Relaxed structures: Fm-3m Co2FeAl(100) on I41/a SrWO4(001)

2 cells of Co2FeAl(100) on 1 of SrWO4(001), with [010] along [100]; the film is strained by −4.2% and −4.2% in the plane and +4.6% along its normal. The learned potential PET-MAD placed the film on the substrate, for up to three pairs of terminations. DFT then relaxed up to 6 Å on each side of the interface, with the rest of the substrate held and the rest of the film rigid, and the same atoms of each slab alone.

The interface (10 Al, 20 Co, 10 Fe, 28 O, 7 Sr and 7 W atoms), relaxed in r2SCAN+rVV10:
82
Lattice="5.4062 0 0 0 5.4062 0 0 0 48" pbc="T T F"
O 4.549 1.18 6.597
O 0.85 4.234 6.596
Sr 2.697 2.704 7.548
W 5.401 0.002 7.596
O 1.288 0.875 8.515
O 4.111 4.533 8.514
O 4.134 1.89 9.502
O 1.267 3.517 9.503
Sr 2.701 0 10.476
W 5.404 2.703 10.465
O 0.777 1.449 11.463
O 4.627 3.958 11.464
O 3.48 1.431 12.463
O 1.926 3.975 12.463
Sr 0 0 13.452
W 2.703 2.703 13.452
O 1.431 1.926 14.44
O 3.975 3.48 14.44
O 3.975 0.777 15.424
O 1.431 4.629 15.424
W 2.703 0 16.413
Sr 0 2.703 16.413
O 1.926 1.272 17.401
O 3.48 4.134 17.401
O 4.629 1.272 18.385
O 0.777 4.134 18.385
W 0 0 19.373
Sr 2.703 2.703 19.373
O 1.272 0.777 20.362
O 4.134 4.629 20.362
O 4.098 1.913 21.327
O 1.301 3.498 21.315
W 5.4 2.717 22.252
Sr 2.69 5.404 22.394
O 4.653 3.992 23.238
O 0.733 1.458 23.266
O 3.346 1.283 24.543
O 1.981 3.991 24.562
Sr 0.021 0.033 25.174
W 2.751 2.675 25.511
O 4.301 3.454 26.076
O 1.22 1.938 26.401
Al 1.185 3.006 27.977
Fe 3.822 3.063 27.984
Fe 1.212 0.421 28.192
Al 3.893 0.456 28.174
Co 2.535 4.426 29.513
Co 5.271 4.425 29.494
Co 2.531 1.783 29.604
Co 5.256 1.788 29.587
Al 1.187 0.389 31.059
Fe 3.896 0.394 31.061
Fe 1.189 3.113 31.089
Al 3.901 3.125 31.07
Co 2.546 1.752 32.543
Co 5.244 1.751 32.543
Co 2.542 4.46 32.553
Co 5.246 4.461 32.555
Fe 1.191 0.402 34.036
Al 3.894 0.402 34.036
Al 1.191 3.105 34.036
Fe 3.894 3.105 34.036
Co 2.542 1.753 35.512
Co 5.246 1.753 35.512
Co 2.542 4.456 35.512
Co 5.246 4.456 35.512
Al 1.191 0.402 36.988
Fe 3.894 0.402 36.988
Fe 1.191 3.105 36.988
Al 3.894 3.105 36.988
Co 2.542 1.753 38.464
Co 5.246 1.753 38.464
Co 2.542 4.456 38.464
Co 5.246 4.456 38.464
Fe 1.191 0.402 39.941
Al 3.894 0.402 39.941
Al 1.191 3.105 39.941
Fe 3.894 3.105 39.941
Co 2.542 1.753 41.417
Co 5.246 1.753 41.417
Co 2.542 4.456 41.417
Co 5.246 4.456 41.417

The strained slab of Fm-3m Co2FeAl(100) alone (10 Al, 20 Co and 10 Fe atoms), relaxed in r2SCAN+rVV10:
40
Lattice="5.4062 0 0 0 5.4062 0 0 0 26.88" pbc="T T F"
Al 3.876 0.907 6.703
Al 1.173 3.61 6.703
Fe 1.173 0.907 6.834
Fe 3.876 3.61 6.834
Co 2.524 2.259 8.219
Co 5.228 2.259 8.219
Co 2.525 4.962 8.219
Co 5.227 4.962 8.219
Al 1.173 0.907 9.747
Fe 3.876 0.907 9.743
Fe 1.173 3.61 9.743
Al 3.876 3.61 9.747
Co 2.524 2.259 11.215
Co 5.227 2.259 11.215
Co 2.524 4.962 11.215
Co 5.227 4.962 11.215
Fe 1.173 0.907 12.702
Al 3.876 0.907 12.702
Al 1.173 3.61 12.702
Fe 3.876 3.61 12.702
Co 2.524 2.259 14.178
Co 5.227 2.259 14.178
Co 2.524 4.962 14.178
Co 5.227 4.962 14.178
Al 1.173 0.907 15.654
Fe 3.876 0.907 15.654
Fe 1.173 3.61 15.654
Al 3.876 3.61 15.654
Co 2.524 2.259 17.131
Co 5.227 2.259 17.131
Co 2.524 4.962 17.131
Co 5.227 4.962 17.131
Fe 1.173 0.907 18.607
Al 3.876 0.907 18.607
Al 1.173 3.61 18.607
Fe 3.876 3.61 18.607
Co 2.524 2.259 20.083
Co 5.227 2.259 20.083
Co 2.524 4.962 20.083
Co 5.227 4.962 20.083

The interface (10 Al, 20 Co, 10 Fe, 28 O, 7 Sr and 7 W atoms), relaxed in r2SCAN+rVV10:
82
Lattice="5.4062 0 0 0 5.4062 0 0 0 48" pbc="T T F"
O 4.549 1.18 6.575
O 0.85 4.234 6.574
Sr 2.697 2.704 7.526
W 5.401 0.002 7.575
O 1.288 0.875 8.493
O 4.111 4.533 8.492
O 4.134 1.89 9.48
O 1.267 3.517 9.482
W 5.404 2.703 10.443
Sr 2.701 0 10.455
O 0.777 1.449 11.442
O 4.627 3.958 11.442
O 3.48 1.431 12.442
O 1.926 3.975 12.442
Sr 0 0 13.43
W 2.703 2.703 13.43
O 1.431 1.926 14.419
O 3.975 3.48 14.419
O 3.975 0.777 15.402
O 1.431 4.629 15.402
W 2.703 0 16.391
Sr 0 2.703 16.391
O 1.926 1.272 17.379
O 3.48 4.134 17.379
O 4.629 1.272 18.363
O 0.777 4.134 18.363
W 0 0 19.351
Sr 2.703 2.703 19.351
O 1.272 0.777 20.34
O 4.134 4.629 20.34
O 4.183 1.906 21.309
O 1.223 3.501 21.309
Sr 2.703 0.001 22.268
W 0 2.704 22.333
O 0.871 1.475 23.31
O 4.535 3.935 23.309
O 3.605 1.395 24.155
O 1.802 4.016 24.157
W 2.703 2.705 25.023
Sr 0 0.002 25.25
O 1.561 1.896 26.122
O 3.846 3.514 26.123
Co 1.341 1.369 28.085
Co 4.065 4.046 28.085
Co 4.062 1.353 28.21
Co 1.344 4.062 28.21
Al 5.405 0.004 29.718
Fe 2.703 0.004 29.763
Al 2.702 2.708 29.754
Fe 5.405 2.708 29.791
Co 1.348 1.349 31.227
Co 4.056 1.35 31.237
Co 1.349 4.065 31.237
Co 4.057 4.066 31.227
Al 2.702 0.004 32.743
Fe 5.405 0.004 32.737
Fe 2.702 2.708 32.73
Al 5.405 2.708 32.738
Co 1.351 1.356 34.215
Co 4.054 1.356 34.215
Co 1.351 4.059 34.215
Co 4.054 4.059 34.215
Fe 2.702 0.004 35.691
Al 5.405 0.004 35.691
Al 2.702 2.708 35.691
Fe 5.405 2.708 35.691
Co 1.351 1.356 37.167
Co 4.054 1.356 37.167
Co 1.351 4.059 37.167
Co 4.054 4.059 37.167
Al 2.702 0.004 38.643
Fe 5.405 0.004 38.643
Fe 2.702 2.708 38.643
Al 5.405 2.708 38.643
Co 1.351 1.356 40.119
Co 4.054 1.356 40.119
Co 1.351 4.059 40.119
Co 4.054 4.059 40.119
Fe 2.702 0.004 41.596
Al 5.405 0.004 41.596
Al 2.702 2.708 41.596
Fe 5.405 2.708 41.596

The strained slab of Fm-3m Co2FeAl(100) alone (10 Al, 20 Co and 10 Fe atoms), relaxed in r2SCAN+rVV10:
40
Lattice="5.4062 0 0 0 5.4062 0 0 0 26.88" pbc="T T F"
Co 1.349 1.357 6.646
Co 4.052 1.356 6.646
Co 1.349 4.059 6.646
Co 4.052 4.06 6.646
Al 5.404 0.005 8.225
Al 2.701 2.708 8.225
Fe 2.701 0.005 8.275
Fe 5.404 2.708 8.275
Co 1.349 1.356 9.725
Co 4.052 1.357 9.725
Co 1.349 4.06 9.725
Co 4.053 4.059 9.725
Al 2.701 0.005 11.23
Fe 5.404 0.005 11.225
Fe 2.701 2.708 11.225
Al 5.404 2.708 11.23
Co 1.349 1.357 12.702
Co 4.052 1.357 12.702
Co 1.349 4.06 12.702
Co 4.052 4.06 12.702
Fe 2.701 0.005 14.178
Al 5.404 0.005 14.178
Al 2.701 2.708 14.178
Fe 5.404 2.708 14.178
Co 1.349 1.357 15.654
Co 4.052 1.357 15.654
Co 1.349 4.06 15.654
Co 4.052 4.06 15.654
Al 2.701 0.005 17.131
Fe 5.404 0.005 17.131
Fe 2.701 2.708 17.131
Al 5.404 2.708 17.131
Co 1.349 1.357 18.607
Co 4.052 1.357 18.607
Co 1.349 4.06 18.607
Co 4.052 4.06 18.607
Fe 2.701 0.005 20.083
Al 5.404 0.005 20.083
Al 2.701 2.708 20.083
Fe 5.404 2.708 20.083
